Relaxed point defects in Ca2Pt9Sc8 (R-3m)

Each is one defect in a periodic cell, named by the atoms that it adds and removes. Nearby atoms may have rearranged, and its site needn't be the most stable one. Unless it was free, the lattice is the bulk crystal's, which may come from another functional.

One interstitial He atom (Ca8HePt36Sc32), relaxed in r2SCAN with the lattice free:
77
Lattice="4.6338 8.0262 0 9.2681 -0.0004 0.0001 18.5356 10.7011 -19.6396" pbc="T T T"
Ca 23.175 13.376 -18.589
Ca 27.809 13.411 -18.588
Ca 25.522 17.372 -18.588
Ca 30.096 17.372 -18.588
Pt 20.856 12.037 -17.311
Pt 25.494 12.037 -17.312
Pt 23.175 16.054 -17.312
Pt 27.809 16.051 -17.301
Sc 18.541 10.701 -16.49
Sc 23.175 10.705 -16.519
Sc 20.861 14.712 -16.519
Sc 25.488 14.712 -16.519
Pt 16.222 9.362 -15.472
Pt 20.86 9.362 -15.471
Pt 18.541 13.378 -15.471
Pt 23.174 13.376 -15.475
Sc 13.906 8.025 -14.577
Sc 18.541 8.024 -14.579
Sc 16.222 12.039 -14.579
Sc 20.858 12.039 -14.578
Pt 18.54 10.7 -13.662
Pt 23.175 10.705 -13.673
Pt 20.861 14.712 -13.673
Pt 25.487 14.711 -13.674
Sc 16.224 9.363 -12.682
Sc 20.856 9.363 -12.681
Sc 18.54 13.375 -12.681
Sc 23.174 13.376 -12.679
Pt 13.905 8.023 -11.757
Pt 18.54 8.024 -11.739
Pt 16.222 12.039 -11.739
Pt 20.856 12.038 -11.738
Sc 11.589 6.688 -10.783
Sc 16.222 6.688 -10.783
Sc 13.905 10.699 -10.784
Sc 18.539 10.7 -10.775
Pt 16.222 9.363 -9.833
Pt 20.856 9.364 -9.832
Pt 18.54 13.374 -9.831
Pt 23.173 13.374 -9.829
Sc 13.905 8.025 -8.888
Sc 18.539 8.026 -8.88
Sc 16.223 12.037 -8.88
Sc 20.855 12.037 -8.879
Pt 11.589 6.688 -7.925
Pt 16.222 6.688 -7.926
Pt 13.906 10.699 -7.926
Pt 18.538 10.698 -7.905
Sc 9.272 5.35 -6.984
Sc 13.906 5.35 -6.982
Sc 11.589 9.362 -6.982
Sc 16.221 9.362 -6.982
Pt 6.959 4.015 -5.99
Pt 11.585 4.015 -5.99
Pt 9.272 8.021 -5.99
Pt 13.906 8.025 -6.001
Sc 11.588 6.687 -5.084
Sc 16.224 6.687 -5.085
Sc 13.906 10.702 -5.085
Sc 18.54 10.701 -5.086
Pt 13.906 5.348 -4.192
Pt 9.272 5.35 -4.188
Pt 11.587 9.365 -4.192
Pt 16.224 9.364 -4.192
Sc 13.906 8.026 -3.173
Sc 6.959 4.015 -3.144
Sc 11.586 4.015 -3.144
Sc 9.272 8.022 -3.144
Pt 4.638 2.675 -2.363
Pt 9.272 2.672 -2.352
Pt 6.953 6.69 -2.351
Pt 11.592 6.69 -2.351
Ca 2.351 1.355 -1.075
Ca 6.925 1.355 -1.075
Ca 4.639 5.316 -1.075
Ca 9.272 5.35 -1.074
He 13.911 8.03 -0.011
